Relaxed structures: amorphous SiO2/HfO2 with an oxide layer of 50% Al and 50% Yb

Each slab has the added oxide between SiO2 below and HfO2 above. Learned potentials melted, quenched and relaxed it. DFT then relaxed only its middle, for up to 12 steps.

A slab (Al4Hf24O108Si24Yb4), relaxed in r2SCAN:
164
Lattice="10.5 0 0 0 10.5 0 0 0 29" pbc="T T F"
O 4.413 2.258 5.337
O 3.94 5.146 5.387
O 2.058 3.404 5.526
O 4.41 7.723 5.641
O 5.436 10.142 5.728
O 2.868 0.084 5.798
O 1.858 6.798 5.796
O 9.622 7.086 5.845
Si 3.628 3.621 5.871
O 0.536 1.276 6.034
O 7.02 7.79 6.003
Si 4.308 0.776 6.086
Si 3.434 6.524 6.123
O 0.703 9.109 6.215
Si 5.616 8.594 6.292
O 10.113 3.799 6.367
Si 0.883 2.815 6.455
O 7.891 5.193 6.476
Si 0.564 7.515 6.473
Si 1.424 10.497 6.534
Si 8.194 6.815 6.596
Si 8.693 3.921 7.14
O 8.135 2.381 7.188
O 3.928 3.719 7.46
O 4.317 1.161 7.677
O 3.536 6.479 7.733
O 5.439 8.671 7.909
O 1.507 2.741 7.971
O 0.491 7.145 8.069
O 1.609 0.13 8.156
O 6.822 0.281 8.205
O 8.406 7.182 8.177
Si 4.563 2.6 8.414
Si 7.302 1.797 8.472
O 6.127 2.892 8.512
O 8.848 4.271 8.7
Si 1.221 1.483 8.958
Si 9.74 7.282 9.116
Si 6.03 9.64 9.059
Si 3.79 6.231 9.305
O 10.2 1.372 9.449
O 5.371 6.039 9.721
O 4.711 10.316 9.804
O 3.976 2.347 9.888
O 9.827 8.662 9.902
O 7.819 1.826 10.017
O 2.946 5.041 9.957
O 9.918 6.039 10.132
O 3.419 7.606 10.084
Si 8.968 4.755 10.241
O 6.876 9.094 10.323
O 1.978 1.241 10.394
Si 3.576 0.596 10.637
Si 9.272 1.939 10.68
O 7.499 5.061 10.783
O 9.647 3.476 11.011
Si 6.129 5.814 11.144
Yb 0.492 9.75 11.166
O 2.73 9.681 11.298
Yb 3.274 3.713 11.456
Si 2.919 8.028 11.535
O 1.324 7.606 11.806
O 9.559 0.955 11.906
O 4.089 1.278 12.03
O 5.189 4.716 12.007
O 6.47 7.192 11.981
Si 6.805 8.828 11.96
O 9.537 5.734 12.591
O 5.572 9.697 12.601
Al 0.662 6.276 12.826
O 8.102 9.34 12.787
O 1.726 4.81 12.87
O 3.571 7.657 12.935
Si 4.794 0.44 13.293
O 0.372 9.675 13.253
O 7.515 4.187 13.428
Al 9.33 10.488 13.427
O 3.584 3.315 13.669
Hf 5.672 3.59 13.766
Si 8.651 5.227 13.812
O 5.738 1.575 13.979
Yb 2.074 8.642 14.224
O 3.545 10.456 14.215
Si 2.317 4.158 14.28
O 0.658 6.898 14.525
O 8.361 6.505 14.8
O 9.577 1.067 14.872
O 1.398 2.965 14.945
O 9.622 4.449 14.906
O 5.465 4.676 15.293
O 2.758 5.228 15.359
Yb 2.586 1.152 15.723
O 5.919 7.607 15.727
Hf 4.444 6.343 15.861
Al 7.597 7.627 15.939
O 1.32 9.849 15.889
Hf 10.133 2.834 16.049
O 3.047 7.854 16.037
O 8.738 8.963 16.033
Hf 10.111 6.193 16.131
Hf 9.902 10.391 16.61
O 0.887 1.635 17.074
O 0.032 4.527 17.18
O 3.783 0.689 17.281
O 8.362 6.704 17.343
O 8.857 1.567 17.369
Hf 1.94 8.618 17.535
O 0.84 6.934 17.615
O 4.763 5.766 17.745
O 0.443 9.83 18.259
O 7.137 3.487 18.478
Al 5.587 4.316 18.516
O 4.386 3.119 18.686
O 3.361 8.544 18.841
Hf 4.338 1.257 19.045
Hf 0.889 5.207 19.029
O 6.304 7.952 19.148
Hf 0.854 1.36 19.189
Hf 7.847 1.816 19.183
O 1.04 3.29 19.174
Hf 7.749 6.661 19.273
Hf 4.48 7.082 19.345
O 6.244 0.721 19.551
O 2.703 5.804 19.721
O 2.593 0.624 19.791
O 9.534 0.864 19.825
O 6.148 5.497 19.78
O 9.584 5.725 19.76
O 0.884 1.763 21.396
O 4.385 1.761 21.394
O 7.886 1.761 21.394
O 0.884 7.014 21.404
O 4.384 7.012 21.398
O 7.889 7.011 21.401
O 0.886 4.488 21.596
O 4.385 4.487 21.595
O 7.888 4.486 21.594
O 0.887 9.736 21.593
O 4.387 9.735 21.591
O 7.89 9.734 21.594
Hf 6.139 0.349 21.878
Hf 2.637 0.35 21.879
Hf 9.638 0.35 21.881
Hf 2.636 5.602 21.887
Hf 6.138 5.599 21.885
Hf 9.637 5.602 21.888
Hf 0.886 3.014 22.982
Hf 4.386 3.012 22.98
Hf 7.887 3.012 22.98
Hf 0.887 8.266 22.986
Hf 4.387 8.265 22.983
Hf 7.889 8.264 22.985
O 2.639 1.719 23.35
O 6.136 1.72 23.348
O 9.634 1.718 23.353
O 2.635 4.16 23.41
O 6.136 4.16 23.408
O 9.637 4.159 23.41
O 2.642 6.971 23.358
O 6.134 6.971 23.353
O 9.635 6.969 23.362
O 2.636 9.412 23.406
O 6.138 9.412 23.405
O 9.639 9.411 23.409

A slab (Al4Hf24O108Si24Yb4), relaxed in r2SCAN:
164
Lattice="10.5 0 0 0 10.5 0 0 0 29" pbc="T T F"
O 0.461 9.756 5.282
O 0.655 1.933 5.388
O 9.621 7.134 5.477
O 3.019 0.403 5.715
O 9.746 4.379 5.781
Si 1.363 0.512 5.891
Si 9.87 8.713 5.976
O 8.379 9.39 5.966
Si 10.28 2.947 6.372
Si 9.252 5.818 6.425
O 5.738 10.232 6.395
O 7.651 5.815 6.831
O 3.642 8.702 6.833
Si 4.124 10.233 6.772
O 8.962 2.128 6.91
O 4.944 6.432 6.909
Si 7.14 9.61 7.023
O 2.16 6.698 7.372
O 0.056 8.493 7.429
O 1.25 0.537 7.508
Si 3.674 7.267 7.544
Si 6.43 6.566 7.623
O 0.745 3.134 7.688
O 6.796 8.162 7.686
O 10.139 5.967 7.781
Si 0.728 7.141 8.024
O 7.773 0.113 8.136
O 4.055 0.388 8.266
Si 8.644 1.46 8.362
Si 0.999 1.764 8.544
O 6.143 5.999 9.145
O 3.961 7.389 9.139
O 10.065 1.275 9.162
O 7.875 2.553 9.306
O 2.26 1.892 9.534
O 0.872 7.431 9.581
Si 3.458 0.78 9.733
Si 5.074 6.715 10.139
O 2.705 10.056 10.537
O 4.615 1.369 10.68
Si 7.863 2.53 10.93
O 5.852 7.766 11.031
O 4.354 5.67 11.146
Si 0.718 7.101 11.122
O 7.184 1.11 11.309
O 9.393 2.632 11.538
O 1.793 5.998 11.52
O 9.768 6.561 11.546
O 6.97 3.726 11.572
O 0.471 0.457 11.763
Si 5.656 0.931 11.875
O 0.929 8.531 11.913
Si 1.792 9.953 11.868
Si 3.154 5.521 12.215
O 5.333 9.911 12.26
Si 6.215 8.554 12.407
O 7.761 8.94 12.413
Si 10.369 1.793 12.503
O 3.027 3.978 12.633
O 7.664 5.825 12.921
Si 6.863 4.414 13.04
Si 9.243 6.22 13.064
O 5.567 1.808 13.195
Yb 9.528 9.332 13.215
O 1.052 2.53 13.29
O 2.454 10.131 13.292
O 3.302 6.418 13.582
O 9.453 1.089 13.661
O 5.731 7.78 13.731
O 5.467 4.782 13.769
O 9.901 4.936 13.776
Si 2.382 3.245 13.912
O 9.581 7.45 14.019
O 7.555 3.462 14.206
Al 4.963 6.378 14.302
O 3.366 2.238 14.678
Al 8.813 4.388 15.024
Yb 5.799 2.196 15.127
O 1.939 4.334 15.079
Yb 2.881 0.223 15.243
O 9.387 9.659 15.425
Hf 9.635 1.261 15.641
Yb 2.223 6.564 15.596
O 1.142 8.325 15.712
O 9.897 3.283 15.825
O 4.387 6.373 15.98
O 4.793 0.602 16.099
O 1.093 0.993 16.075
O 7.734 1.313 16.158
O 8.064 5.425 16.181
Al 0.868 4.008 16.441
Si 10.233 8.674 16.411
O 0.95 5.64 17.09
O 9.439 7.613 17.46
O 0.023 9.675 17.687
O 2.885 10.027 17.707
O 6.393 7.514 17.841
O 1.064 3.135 17.912
Hf 7.949 6.179 17.927
O 2.787 7.341 17.937
O 9.734 1.572 17.99
O 6.205 2.228 17.97
Hf 4.659 6.411 17.99
O 6.381 10.106 17.993
Hf 4.629 0.697 18.083
Hf 1.251 0.86 18.145
O 3.069 1.952 18.063
Hf 7.826 0.947 18.176
O 6.085 5.07 18.453
O 3.294 5.017 18.657
Al 1.661 5.986 18.705
O 8.518 4.518 18.968
Hf 10.045 3.311 19.407
Hf 9.929 8.687 19.417
Hf 2.841 8.805 19.41
Hf 2.706 3.321 19.463
Hf 6.471 3.455 19.496
Hf 6.445 8.746 19.456
O 8.311 9.883 19.494
O 1.178 9.905 19.749
O 4.583 9.888 19.675
O 1.003 4.679 19.791
O 1.099 7.321 19.824
O 8.063 2.167 19.901
O 8.175 7.341 19.852
O 4.676 7.372 19.855
O 1.133 1.993 19.998
O 4.665 2.486 19.957
O 2.89 3.294 21.563
O 6.392 3.295 21.563
O 9.893 3.293 21.566
O 2.893 8.544 21.561
O 6.396 8.546 21.56
O 9.895 8.546 21.559
O 2.892 0.767 21.756
O 6.394 0.769 21.757
O 9.892 0.766 21.759
O 2.893 6.018 21.758
O 6.391 6.017 21.758
O 9.89 6.018 21.76
Hf 1.142 1.881 22.047
Hf 4.643 1.882 22.045
Hf 8.144 1.883 22.048
Hf 1.141 7.131 22.043
Hf 4.642 7.133 22.044
Hf 8.14 7.131 22.046
Hf 2.892 4.545 23.148
Hf 6.39 4.545 23.148
Hf 9.891 4.545 23.149
Hf 2.892 9.795 23.145
Hf 6.393 9.796 23.145
Hf 9.892 9.793 23.146
O 1.142 3.249 23.52
O 4.641 3.249 23.518
O 8.143 3.25 23.52
O 1.141 8.5 23.514
O 4.644 8.501 23.515
O 8.142 8.5 23.516
O 1.143 0.441 23.573
O 4.642 0.441 23.57
O 8.142 0.442 23.575
O 1.142 5.691 23.571
O 4.641 5.691 23.572
O 8.138 5.691 23.574

A slab (Al4Hf24O108Si24Yb4), relaxed in r2SCAN:
164
Lattice="10.5 0 0 0 10.5 0 0 0 29" pbc="T T F"
O 3.448 8.718 5.305
O 6.03 9.548 5.435
O 0.634 7.739 5.46
O 8.596 8.468 5.793
O 4.009 0.845 5.901
Si 2.166 7.961 6.031
Si 4.506 9.771 6.016
O 7.993 0.663 6.066
O 9.42 3.087 6.185
Si 7.485 9.611 6.208
O 9.349 5.873 6.277
O 2.666 6.396 6.257
Si 9.773 7.464 6.349
O 3.148 3.468 6.369
O 10.472 0.589 6.451
Si 9.185 1.55 6.745
Si 3.411 1.947 6.964
Si 9.834 4.478 6.99
Si 2.521 4.906 6.965
O 0.948 4.583 7.139
O 1.863 9.152 7.145
Si 1.078 0.036 7.507
O 2.069 1.305 7.622
O 4.611 9.432 7.614
O 7.209 9.273 7.771
O 10.144 7.732 7.926
O 8.902 1.745 8.345
O 4.399 2.02 8.261
O 3.348 5.159 8.322
O 9.188 4.302 8.479
Si 5.838 8.989 8.569
O 0.243 10.16 8.847
O 5.655 7.423 8.957
Si 10.154 8.696 9.249
Si 8.889 3.003 9.407
Si 4.062 1.858 9.833
Si 3.288 4.783 9.884
O 8.743 8.999 9.933
O 7.409 3.129 10.031
O 6.165 9.641 10.03
O 3.44 0.381 10.054
O 3.173 3.209 10.18
O 0.604 7.828 10.238
Si 5 7.068 10.425
O 4.612 5.498 10.452
O 3.272 8.092 10.495
O 9.886 2.902 10.678
O 2.103 5.636 10.68
O 5.311 1.895 10.805
Si 7.598 9.665 10.882
Si 1.872 7.261 11
O 7.733 0.764 11.153
Si 6.844 2.131 11.175
Si 3.208 9.811 11.261
O 1.663 10.078 11.63
O 5.623 7.499 11.755
Si 10.286 3.079 12.269
O 7.854 8.914 12.273
O 1.375 3.261 12.376
O 4.168 9.668 12.48
O 6.888 2.799 12.623
O 1.804 7.263 12.6
Al 1.084 0.536 12.943
O 10.056 1.553 12.981
O 9.568 4.313 13.023
Yb 2.159 5.032 13.177
Yb 4.801 8.013 13.703
O 4.136 5.834 13.77
Si 8.02 8.222 13.76
O 9.362 7.246 13.886
O 4.957 1.611 14.029
O 2.279 1.125 14.063
Si 6.384 2.44 14.139
O 0.315 9.908 14.057
O 6.758 7.391 14.188
Al 9.619 5.474 14.34
Al 9.255 0.621 14.435
O 3.363 3.584 14.487
O 7.591 1.451 14.641
O 0.875 5.853 14.608
Hf 0.924 7.915 14.567
Si 3.51 1.938 14.697
O 5.992 3.919 14.735
O 8.249 9.591 14.683
Si 4.584 4.713 14.86
O 2.695 8.481 15.252
O 5.352 9.24 15.447
O 9.976 1.199 15.944
O 9.11 4.919 15.887
Yb 1.44 0.003 16.099
Hf 6.779 10.403 16.066
O 3.259 1.579 16.267
O 4.276 5.272 16.315
O 0.197 8.641 16.272
O 5.922 1.631 16.476
Yb 4.242 8.48 17.155
O 8.111 9.839 17.52
Al 9.673 1.592 17.678
Hf 9.58 5.141 17.723
O 8.517 6.937 17.85
Hf 4.556 1.439 17.901
O 0.049 3.187 17.907
O 0.476 6.604 17.856
O 5.798 6.896 17.885
O 2.824 9.956 17.856
O 5.556 10.112 17.909
O 0.21 0.111 18.045
Hf 9.721 8.515 18.055
O 5.229 3.366 18.246
Hf 4.517 5.354 18.273
O 3.327 7.099 18.525
O 8.177 1.794 18.67
O 8.072 4.752 18.992
O 2.812 1.76 19.091
O 2.754 4.737 19.09
Hf 1.67 0.003 19.412
Hf 1.431 3.25 19.425
Hf 6.88 3.205 19.404
Hf 1.673 6.58 19.398
Hf 7.116 6.88 19.353
Hf 7.025 10.108 19.374
O 0.753 8.539 19.7
O 8.405 8.619 19.71
O 5.799 1.391 19.846
O 0.362 4.999 19.921
O 5.763 5.168 19.931
O 5.87 8.534 19.946
O 0.446 1.546 20.012
O 1.688 3.288 21.532
O 6.938 3.277 21.533
O 1.69 6.776 21.526
O 6.94 6.78 21.53
O 1.69 10.279 21.531
O 6.941 10.274 21.532
O 4.413 3.277 21.725
O 9.661 3.282 21.723
O 4.415 6.777 21.723
O 9.664 6.779 21.72
O 4.414 10.276 21.723
O 9.666 10.282 21.725
Hf 0.279 1.533 22.015
Hf 5.529 1.526 22.016
Hf 0.281 5.031 22.013
Hf 5.53 5.028 22.015
Hf 0.281 8.528 22.011
Hf 5.533 8.526 22.016
Hf 2.944 3.279 23.114
Hf 8.195 3.279 23.116
Hf 2.945 6.776 23.111
Hf 8.198 6.777 23.113
Hf 2.946 10.275 23.113
Hf 8.196 10.277 23.114
O 1.652 1.534 23.485
O 4.092 1.525 23.538
O 6.901 1.528 23.486
O 9.342 1.53 23.541
O 1.653 5.034 23.488
O 4.095 5.027 23.539
O 6.904 5.031 23.486
O 9.345 5.029 23.538
O 1.654 8.528 23.482
O 4.094 8.526 23.539
O 6.905 8.529 23.489
O 9.346 8.527 23.535

A slab (Al4Hf24O108Si24Yb4), relaxed in r2SCAN:
164
Lattice="10.5 0 0 0 10.5 0 0 0 29" pbc="T T F"
O 0.962 0.732 5.449
O 6.463 9.793 5.396
O 8.982 10.395 5.456
O 8.366 7.775 5.633
O 3.79 0.089 5.677
O 9.45 2.54 5.697
O 7.145 3.904 5.776
O 9.337 5.275 6.006
Si 7.912 9.303 5.974
Si 9.97 1.032 6.057
O 4.889 5.607 6.08
O 4.597 8.189 6.124
Si 5.062 9.721 6.234
Si 2.286 0.317 6.313
O 4.737 3.018 6.319
Si 8.681 3.822 6.344
Si 5.747 4.28 6.511
Si 9.066 6.73 6.688
Si 4.341 6.861 6.985
O 0.046 7.358 7.018
O 1.889 9.407 7.025
O 2.49 1.681 7.187
O 2.732 6.909 7.33
Si 3.699 2.698 7.509
Si 1.471 7.931 7.582
O 7.829 9.237 7.608
O 9.979 0.842 7.673
O 5.452 10.163 7.773
O 8.011 6.479 7.948
O 8.748 3.639 7.964
O 3.157 4.156 8.05
O 6.177 4.528 8.062
O 5.326 6.929 8.294
O 4.516 2.015 8.728
O 0.675 4.201 8.688
Si 6.609 5.971 8.669
Si 6.807 9.943 8.663
O 7.8 0.648 9.202
Si 9.433 0.807 9.186
Si 9.724 3.707 9.241
O 1.192 8.083 9.156
Si 2.168 4.299 9.313
O 9.778 2.222 9.897
O 6.401 9.095 9.988
O 10.23 10.165 10.005
Si 4.064 1.918 10.334
O 2.555 3.022 10.308
O 6.852 5.9 10.255
O 9.188 4.712 10.366
O 2.618 5.434 10.379
Si 0.603 8.857 10.423
O 5.49 0.94 10.689
O 3.071 0.821 11.056
O 10.051 7.944 11.245
O 4.702 3.135 11.308
Si 7.905 5.157 11.271
Si 5.832 9.939 11.256
O 1.838 9.124 11.4
Al 3.375 4.295 11.518
O 4.498 9.288 11.904
Si 3.018 10.025 12.029
O 7.229 3.991 12.079
Yb 6.409 2.129 12.324
O 7.04 10.362 12.253
O 8.478 6.199 12.369
Si 9.444 7.437 12.626
O 3.508 4.845 13.162
O 8.488 8.536 13.379
O 8.31 1.737 13.504
Al 8.288 10.307 13.506
O 4.991 1.261 13.614
O 2.584 10.244 13.564
O 0.144 7.093 13.703
O 9.952 0.207 14.289
Al 4.414 5.737 14.288
O 5.682 6.856 14.333
Si 9.503 1.785 14.62
O 0.444 2.481 14.877
Si 4.476 0.901 15.073
Hf 7.107 7.954 15.074
O 7.382 10.033 15.072
Yb 1.406 0.102 15.176
Si 10.289 7.09 15.291
O 8.677 6.848 15.417
O 3.025 1.637 15.492
O 4.602 9.861 15.723
Yb 2.2 3.621 15.76
O 3.931 5.181 15.847
O 5.577 1.819 15.988
O 8.657 1.89 16.038
O 0.267 8.539 15.963
Al 7.142 0.902 16.146
O 0.505 5.874 16.117
O 6.581 7.935 17.012
O 0.806 0.392 17.367
O 0.866 3.614 17.493
O 6.363 0.337 17.657
O 3.444 3.591 17.681
O 3.905 7.302 17.744
Hf 4.974 9.137 17.697
O 8.859 0.204 17.827
O 6 3.779 17.766
O 8.855 3.813 17.831
Hf 4.697 5.322 17.791
Hf 10.129 9.133 17.831
O 3.833 0.316 17.939
Hf 10.13 5.387 17.924
O 9.255 7.265 17.912
Hf 10.018 2.012 17.975
Hf 4.944 2.011 18.096
O 1.199 8.703 18.923
O 6.375 5.808 19
O 1.204 5.63 19.113
Yb 2.217 0.242 19.218
Hf 7.431 3.882 19.242
Hf 7.611 7.375 19.171
Hf 7.513 0.236 19.338
Hf 2.168 3.662 19.275
Hf 2.578 7.29 19.301
O 0.973 2.058 19.436
O 6.357 8.989 19.35
O 6.364 2.025 19.522
O 3.677 5.42 19.615
O 8.856 2.02 19.674
O 3.604 2.161 19.742
O 8.843 5.511 19.721
O 3.66 8.952 19.738
O 8.931 9.069 19.718
O 2.467 0.28 21.371
O 7.72 0.286 21.357
O 2.468 3.77 21.378
O 7.72 3.782 21.357
O 2.47 7.268 21.37
O 7.722 7.28 21.354
O 4.99 0.282 21.554
O 10.245 0.282 21.566
O 4.992 3.78 21.56
O 10.245 3.78 21.569
O 4.994 7.278 21.55
O 10.248 7.283 21.561
Hf 9.129 2.032 21.848
Hf 9.131 5.532 21.845
Hf 3.877 9.028 21.848
Hf 9.132 9.032 21.846
Hf 3.873 2.03 21.856
Hf 3.875 5.528 21.855
Hf 6.461 0.283 22.939
Hf 6.464 3.783 22.942
Hf 6.463 7.282 22.936
Hf 1.212 0.278 22.957
Hf 1.21 3.777 22.962
Hf 1.212 7.277 22.955
O 2.504 2.022 23.335
O 7.751 2.036 23.314
O 2.503 5.527 23.33
O 7.752 5.536 23.308
O 2.504 9.023 23.318
O 7.751 9.033 23.306
O 0.06 2.029 23.386
O 5.312 2.032 23.376
O 0.06 5.532 23.382
O 5.313 5.535 23.376
O 0.061 9.03 23.383
O 5.312 9.032 23.369

A slab (Al4Hf24O108Si24Yb4), relaxed in r2SCAN:
164
Lattice="10.5 0 0 0 10.5 0 0 0 29" pbc="T T F"
O 3.967 4.629 5.212
O 3.258 1.998 5.447
O 1.226 3.705 5.503
O 4.621 7.228 5.545
Si 2.859 3.557 5.807
O 6.643 5.344 5.875
Si 5.016 5.669 5.959
O 6.356 9.007 6.209
O 9.648 1.973 6.276
O 9.304 4.615 6.255
O 8.404 7.239 6.313
O 3.869 9.921 6.264
O 8.76 9.915 6.436
Si 10.417 3.417 6.486
Si 4.815 8.59 6.479
Si 8.084 5.656 6.64
Si 3.644 0.997 6.694
Si 7.81 8.662 6.841
Si 8.967 0.831 7.224
O 5.014 1.647 7.283
O 2.965 3.715 7.418
O 4.716 5.544 7.537
O 2.458 1.23 7.836
O 7.546 1.38 7.782
O 0.539 3.223 8.005
O 4.599 8.04 8.008
O 2.336 6.853 8.192
O 8.011 5.58 8.268
Si 6.07 1.26 8.43
Si 2.073 2.758 8.371
Si 3.93 6.607 8.434
O 9.85 0.458 8.519
O 7.625 8.585 8.475
O 5.637 10.237 8.798
O 10.43 6.488 8.992
O 0.984 8.976 9.084
Si 1.239 7.377 9.262
Si 6.42 9.046 9.527
O 5.643 2.306 9.623
Si 9.023 5.906 9.571
Si 0.078 10.132 9.691
O 2.854 2.956 9.803
O 3.937 5.897 9.899
O 5.353 8.136 10.334
Si 4.297 2.543 10.537
O 9.508 4.657 10.498
O 0.79 0.765 10.598
O 8.339 7.001 10.624
O 1.76 7.016 10.763
O 9.808 9.215 10.781
O 7.347 9.559 10.755
O 3.981 1.096 11.154
Si 3.043 6.146 11.247
Si 8.463 8.503 11.24
O 4.657 3.469 11.822
Si 4.731 8.297 11.846
O 3.455 9.309 11.888
Si 9.484 4.062 12.031
Si 0.497 1.227 12.121
O 10.454 2.737 12.114
O 2.648 4.909 12.195
O 4.047 6.911 12.242
Si 3.449 0.315 12.428
O 7.912 3.938 12.407
O 5.88 8.682 12.835
O 9.955 0.304 12.943
O 1.942 0.934 12.889
O 8.517 8.515 12.902
Si 3.833 4.135 13.073
O 9.892 5.042 13.336
Al 8.107 5.052 13.75
Si 9.749 9.363 13.675
O 4.238 0.527 13.815
O 0.572 8.496 13.789
O 2.967 3.234 14.103
Al 6.874 8.164 14.134
O 4.723 4.893 14.195
O 7.201 6.459 14.271
O 3.191 8.878 14.95
Al 1.726 8.028 15.021
Yb 2.561 1.47 15.079
O 9.004 9.658 15.082
Al 4.619 9.825 15.17
O 8.152 4.222 15.303
O 6.136 9.041 15.42
Yb 10.157 4.672 15.833
O 1.608 6.331 15.759
Yb 6.216 5.051 15.872
Yb 3.173 4.71 15.965
O 1.448 3.303 16.192
O 0.916 0.857 16.296
O 4.17 0.66 16.371
O 4.569 6.335 16.538
O 0.951 8.652 16.512
O 9.352 6.461 16.655
Hf 10.033 10.02 16.713
O 4.997 3.519 16.839
Hf 1.337 7.068 17.762
Hf 4.898 1.762 17.874
Hf 0.927 2.175 17.905
O 10.027 3.69 17.89
O 6.761 5.682 17.936
O 2.467 5.381 18.111
O 6.625 0.842 18.245
Hf 8.462 7.048 18.25
O 3.064 8.125 18.216
O 9.747 0.856 18.271
O 2.937 2.591 18.287
Hf 4.934 7.117 18.259
O 6.675 8.265 18.318
O 9.651 8.753 18.266
O 10.471 6.257 18.948
O 1.5 0.443 19.207
O 4.426 0.358 19.346
Hf 3.149 4.144 19.51
Hf 6.37 9.892 19.53
O 4.707 5.632 19.593
Hf 2.946 9.577 19.64
Hf 9.851 4.503 19.688
Hf 6.56 4.71 19.754
Hf 10.136 10.029 19.786
O 4.965 3.162 19.903
O 8.235 5.868 19.898
O 8.144 3.363 20.036
O 1.182 3.478 20.005
O 4.777 8.47 20.06
O 1.14 8.569 20.067
O 8.222 9.471 20.227
O 2.985 1.444 21.645
O 6.482 1.446 21.643
O 9.98 1.444 21.64
O 2.985 6.694 21.644
O 6.478 6.695 21.645
O 9.983 6.693 21.641
O 2.986 3.971 21.836
O 6.479 3.972 21.838
O 9.984 3.969 21.836
O 2.985 9.221 21.837
O 6.481 9.223 21.835
O 9.983 9.221 21.836
Hf 1.235 2.855 22.124
Hf 4.732 2.854 22.128
Hf 8.232 2.855 22.125
Hf 1.233 8.107 22.122
Hf 4.733 8.104 22.126
Hf 8.232 8.106 22.125
Hf 2.985 0.19 23.228
Hf 6.484 0.192 23.227
Hf 9.984 0.194 23.225
Hf 2.985 5.441 23.227
Hf 6.482 5.44 23.229
Hf 9.984 5.441 23.224
O 1.229 1.486 23.598
O 4.737 1.485 23.604
O 8.235 1.485 23.6
O 1.23 6.735 23.594
O 4.733 6.734 23.602
O 8.235 6.732 23.595
O 1.236 9.545 23.649
O 1.236 4.293 23.651
O 4.731 4.29 23.659
O 8.232 4.291 23.651
O 4.734 9.542 23.654
O 8.232 9.543 23.651

A slab (Al4Hf24O108Si24Yb4), relaxed in r2SCAN:
164
Lattice="10.5 0 0 0 10.5 0 0 0 29" pbc="T T F"
O 2.502 4.258 5.222
O 5.231 5.897 5.444
O 10.445 3.09 5.641
Si 3.899 4.96 5.872
O 7.493 2.953 6.066
O 7.966 6.501 6.101
Si 1.437 3.488 6.235
O 4.702 3.563 6.199
Si 9.06 3.06 6.581
Si 6.396 6.218 6.588
O 0.376 6.528 6.614
O 3.147 6.063 6.844
O 2.119 2.193 6.899
Si 6.14 3.351 6.948
Si 9.309 6.097 6.984
O 9.16 4.525 7.225
O 5.918 7.503 7.444
O 6.425 4.864 7.525
Si 1.668 5.991 7.535
O 9.197 1.808 7.614
O 1.319 4.409 7.595
O 5.834 2.175 8.018
O 5.696 10.062 8.183
O 3.481 0.656 8.264
O 9.209 6.753 8.432
Si 2.323 1.757 8.452
Si 6.169 8.598 8.604
Si 5.029 0.92 8.683
O 7.749 8.847 8.795
O 0.892 1.212 8.973
O 1.892 6.64 9.014
Si 9.854 1.72 9.097
Si 8.678 7.759 9.537
O 2.869 2.689 9.666
O 9.78 3.152 9.864
O 5.404 8.191 9.938
O 9.095 0.657 10.018
O 5.171 1.069 10.282
O 9.775 8.632 10.284
Si 2.292 6.42 10.555
O 7.877 6.83 10.61
O 2.81 4.927 10.669
Si 2.78 3.405 11.106
O 7.623 4.075 11.052
Si 9.59 10.041 11.106
O 5.613 5.912 11.211
Si 9.185 3.646 11.272
O 3.423 7.339 11.297
Si 5.053 7.452 11.309
Si 7.178 5.596 11.443
O 0.645 10.328 11.482
O 1.166 6.738 11.65
O 9.924 5.002 11.728
Al 4.703 1.234 11.914
O 1.48 2.971 11.958
O 4.129 3.033 12.054
O 8.485 10.095 12.286
O 3.177 0.478 12.382
O 9.479 2.564 12.497
Si 10.342 6.342 12.517
O 5.511 8.229 12.629
Si 1.669 10.42 12.72
O 9.611 7.688 12.764
O 7.732 5.872 12.937
O 5.705 0.7 13.242
Si 0.514 2.517 13.186
Yb 7.699 8.197 13.239
O 2.992 4.897 13.468
O 2.064 9.056 13.455
Si 4.242 3.94 13.584
Yb 2.502 6.927 13.639
O 0.897 1.034 13.675
O 5.599 4.763 13.687
Yb 7.63 0.949 14.042
O 0.482 5.967 14.011
Yb 4.142 9.773 14.258
O 0.501 3.436 14.494
O 4.257 2.778 14.714
O 7.304 3.007 14.749
Hf 7.244 5.069 14.78
O 7.89 9.534 14.848
O 3.646 7.727 15.05
O 7.256 7.031 15.214
Si 0.38 4.867 15.257
O 9.383 4.95 15.927
O 2.987 10.453 15.918
Al 7.039 8.551 16.008
O 5.402 9.187 16.018
Hf 5.697 2.704 16.07
O 6.692 0.988 16.215
O 1.565 5.224 16.281
O 6.071 4.699 16.413
Al 3.958 8.227 16.668
O 4.616 1.717 17.552
O 2.264 8.332 17.564
O 4.608 6.943 17.72
O 7.307 8.773 17.722
Hf 2.477 10.455 17.748
Hf 6.078 0.099 17.939
O 7.796 3.394 17.869
O 3.986 4.276 18.118
Hf 9.306 4.774 18.105
O 0.396 10.022 18.068
O 0.592 3.648 18.245
O 4.28 9.57 18.172
Hf 2.069 5.084 18.275
Hf 5.81 5.349 18.334
O 7.801 6.133 18.425
O 8.133 0.543 18.491
O 0.182 6.312 18.541
Si 9.622 0.05 18.926
O 2.372 1.54 19.094
Hf 1.015 8.024 19.193
Hf 4.207 2.646 19.364
O 5.985 1.438 19.538
Hf 7.822 2.39 19.539
O 2.535 6.651 19.541
Hf 7.456 7.846 19.496
Hf 4.164 7.975 19.509
O 9.981 1.466 19.66
Al 0.973 2.58 19.695
O 9.412 9.131 19.825
O 5.926 3.948 19.852
O 5.809 6.717 19.868
O 6.008 9.22 19.929
O 2.37 3.859 19.988
O 9.199 4.007 19.976
O 2.466 9.252 19.974
O 0.696 2.766 21.571
O 4.194 2.766 21.571
O 7.696 2.769 21.57
O 0.697 8.017 21.573
O 4.195 8.017 21.574
O 7.699 8.018 21.573
O 0.7 0.043 21.767
O 4.2 0.042 21.767
O 7.7 0.044 21.764
O 0.702 5.294 21.768
O 4.201 5.293 21.767
O 7.701 5.295 21.765
Hf 2.45 4.178 22.057
Hf 5.951 4.18 22.055
Hf 9.451 4.18 22.055
Hf 2.449 9.429 22.059
Hf 5.95 9.43 22.056
Hf 9.45 9.43 22.057
Hf 0.7 1.515 23.155
Hf 4.201 1.516 23.155
Hf 7.701 1.516 23.154
Hf 0.702 6.765 23.157
Hf 4.202 6.763 23.157
Hf 7.702 6.765 23.157
O 2.447 2.808 23.53
O 5.948 2.81 23.526
O 9.447 2.81 23.526
O 2.447 8.058 23.532
O 5.948 8.059 23.529
O 9.45 8.059 23.53
O 2.451 0.367 23.581
O 5.952 0.368 23.58
O 9.45 0.368 23.581
O 2.453 5.617 23.582
O 5.953 5.618 23.581
O 9.451 5.618 23.581
